Relaxed surfaces of Zn3Hg3S2Se4 (P-421m)

Miller indices refer to the conventional cell with roughly a = 5.7 Å, c = 17.5 Å. A slab's termination, or an adsorbate's site, needn't be the most stable one. Unless it was free, the lattice is the bulk crystal's, which may come from another functional.

A (001) slab (6 Hg, 4 S, 8 Se and 6 Zn atoms), relaxed in r2SCAN+rVV10:
24
Lattice="5.7276 0 0 0 5.7276 0 0 0 29.6903" pbc="T T F"
Hg 0 2.864 7.368
Se 4.009 1.145 7.578
Se 1.719 4.583 7.578
Hg 0 0 9.313
Hg 2.864 2.864 9.313
Se 1.418 1.446 11.021
Se 4.31 4.282 11.021
Zn 2.864 0 12.365
Zn 0 2.864 12.407
S 4.289 1.425 13.619
S 1.439 4.303 13.619
Zn 0 0 14.845
Zn 2.864 2.864 14.845
S 1.425 1.439 16.071
S 4.303 4.289 16.071
Zn 2.864 0 17.283
Zn 0 2.864 17.326
Se 4.282 1.418 18.67
Se 1.446 4.31 18.67
Hg 0 0 20.377
Hg 2.864 2.864 20.377
Se 1.145 1.719 22.113
Se 4.583 4.009 22.113
Hg 2.864 0 22.322
